Relaxed surfaces of Zr3AlC2 (P63/mmc)

Miller indices refer to the conventional cell with roughly a = 3.3 Å, c = 19.9 Å. A slab's termination, or an adsorbate's site, needn't be the most stable one. Unless it was free, the lattice is the bulk crystal's, which may come from another functional.

A (0001) slab with H added as an adsorbate (Al6C12HZr18), relaxed in RPBE with the first 27 atoms held:
37
Lattice="0 5.8091 0 -5.0308 2.9045 0 0 0 32.6565" pbc="T T F"
Al 0 0 6.32
Al -1.677 2.905 6.32
Al -3.354 5.809 6.32
Zr -3.354 1.936 8.648
Zr 0 1.936 8.648
Zr -1.677 4.841 8.648
C -1.677 0.968 9.845
C -3.354 3.873 9.845
C 0 3.873 9.845
Zr 0 0 11.266
Zr -1.677 2.905 11.266
Zr -3.354 5.809 11.266
C -3.354 1.936 12.688
C 0 1.936 12.688
C -1.677 4.841 12.688
Zr -1.677 0.968 13.874
Zr -3.354 3.873 13.874
Zr 0 3.873 13.874
Al 0 0 16.283
Al -1.677 2.905 16.283
Al -3.354 5.809 16.283
Zr -1.677 0.968 18.691
Zr -3.354 3.873 18.691
Zr 0 3.873 18.691
C -3.354 1.936 19.878
C 0 1.936 19.878
C -1.677 4.841 19.878
Zr 0 0 21.296
Zr -1.677 2.905 21.28
Zr -3.354 5.809 21.296
C -1.677 0.981 22.731
C -3.343 3.867 22.731
C -0.011 3.867 22.731
Zr -3.32 1.956 23.874
Zr -0.034 1.956 23.874
Zr -1.677 4.802 23.874
H -1.678 2.905 24.939

A (0001) slab with H added as an adsorbate (Al6C12HZr18), relaxed in RPBE with the first 27 atoms held:
37
Lattice="0 5.8091 0 -5.0308 2.9045 0 0 0 32.6565" pbc="T T F"
Al 0 0 6.32
Al -1.677 2.905 6.32
Al -3.354 5.809 6.32
Zr -3.354 1.936 8.648
Zr 0 1.936 8.648
Zr -1.677 4.841 8.648
C -1.677 0.968 9.845
C -3.354 3.873 9.845
C 0 3.873 9.845
Zr 0 0 11.266
Zr -1.677 2.905 11.266
Zr -3.354 5.809 11.266
C -3.354 1.936 12.688
C 0 1.936 12.688
C -1.677 4.841 12.688
Zr -1.677 0.968 13.874
Zr -3.354 3.873 13.874
Zr 0 3.873 13.874
Al 0 0 16.283
Al -1.677 2.905 16.283
Al -3.354 5.809 16.283
Zr -1.677 0.968 18.691
Zr -3.354 3.873 18.691
Zr 0 3.873 18.691
C -3.354 1.936 19.878
C 0 1.936 19.878
C -1.677 4.841 19.878
Zr -5.023 2.9 21.292
Zr -1.677 2.913 21.292
Zr -3.361 5.805 21.293
C -1.677 0.968 22.626
C -3.354 3.873 22.777
C 0 3.873 22.777
Zr -3.291 1.9 23.889
Zr -0.063 1.9 23.889
Zr -1.676 4.913 23.889
H -1.675 0.969 25.111

A (0001) slab with OH added as an adsorbate (Al6C12HOZr18), relaxed in RPBE with the first 27 atoms held:
38
Lattice="0 5.8091 0 -5.0308 2.9045 0 0 0 32.6565" pbc="T T F"
Al 0 0 6.32
Al -1.677 2.905 6.32
Al -3.354 5.809 6.32
Zr -3.354 1.936 8.648
Zr 0 1.936 8.648
Zr -1.677 4.841 8.648
C -1.677 0.968 9.845
C -3.354 3.873 9.845
C 0 3.873 9.845
Zr 0 0 11.266
Zr -1.677 2.905 11.266
Zr -3.354 5.809 11.266
C -3.354 1.936 12.688
C 0 1.936 12.688
C -1.677 4.841 12.688
Zr -1.677 0.968 13.874
Zr -3.354 3.873 13.874
Zr 0 3.873 13.874
Al 0 0 16.283
Al -1.677 2.905 16.283
Al -3.354 5.809 16.283
Zr -1.677 0.968 18.691
Zr -3.354 3.873 18.691
Zr 0 3.873 18.691
C -3.354 1.936 19.878
C 0 1.936 19.878
C -1.677 4.841 19.878
Zr 0 0 21.28
Zr -1.677 2.905 21.295
Zr -3.354 5.809 21.295
C -1.661 0.959 22.732
C -3.371 3.863 22.732
C 0 3.892 22.732
Zr 0 1.885 23.886
Zr -3.4 1.963 23.887
Zr -1.632 4.867 23.886
O -0.001 0.001 25.247
H -0.001 0.004 26.215

A (0001) slab with OH added as an adsorbate (Al6C12HOZr18), relaxed in RPBE with the first 27 atoms held:
38
Lattice="0 5.8091 0 -5.0308 2.9045 0 0 0 32.6565" pbc="T T F"
Al 0 0 6.32
Al -1.677 2.905 6.32
Al -3.354 5.809 6.32
Zr -3.354 1.936 8.648
Zr 0 1.936 8.648
Zr -1.677 4.841 8.648
C -1.677 0.968 9.845
C -3.354 3.873 9.845
C 0 3.873 9.845
Zr 0 0 11.266
Zr -1.677 2.905 11.266
Zr -3.354 5.809 11.266
C -3.354 1.936 12.688
C 0 1.936 12.688
C -1.677 4.841 12.688
Zr -1.677 0.968 13.874
Zr -3.354 3.873 13.874
Zr 0 3.873 13.874
Al 0 0 16.283
Al -1.677 2.905 16.283
Al -3.354 5.809 16.283
Zr -1.677 0.968 18.691
Zr -3.354 3.873 18.691
Zr 0 3.873 18.691
C -3.354 1.936 19.878
C 0 1.936 19.878
C -1.677 4.841 19.878
Zr -5.018 2.897 21.297
Zr -1.677 2.919 21.297
Zr -3.366 5.802 21.297
C -1.677 0.968 22.635
C -3.354 3.873 22.768
C 0 3.873 22.768
Zr -3.299 1.905 23.884
Zr -0.056 1.905 23.884
Zr -1.677 4.905 23.884
O -1.679 6.778 25.312
H -1.68 0.97 26.282

A (0001) slab with O added as an adsorbate (Al6C12OZr18), relaxed in r2SCAN with the first 27 atoms held:
37
Lattice="0 5.777 0 -5.003 2.8885 0 0 0 32.5532" pbc="T T F"
Al 0 0 6.33
Al -1.668 2.889 6.33
Al -3.335 5.777 6.33
Zr -1.668 0.963 8.624
Zr -3.335 3.851 8.624
Zr 0 3.851 8.624
C -3.335 1.926 9.82
C 0 1.926 9.82
C -1.668 4.814 9.82
Zr 0 0 11.235
Zr -1.668 2.889 11.235
Zr -3.335 5.777 11.235
C -1.668 0.963 12.649
C -3.335 3.851 12.649
C 0 3.851 12.649
Zr -3.335 1.926 13.834
Zr 0 1.926 13.834
Zr -1.668 4.814 13.834
Al 0 0 16.219
Al -1.668 2.889 16.219
Al -3.335 5.777 16.219
Zr -3.335 1.926 18.604
Zr 0 1.926 18.604
Zr -1.668 4.814 18.604
C -1.668 0.963 19.789
C -3.335 3.851 19.789
C 0 3.851 19.789
Zr 0 0 21.164
Zr -1.668 2.888 21.211
Zr -3.335 5.777 21.211
C -3.358 1.939 22.624
C 0 1.899 22.624
C -1.644 4.828 22.624
Zr -1.562 0.902 23.823
Zr -3.441 3.79 23.823
Zr 0 3.974 23.823
O 0 0 24.929
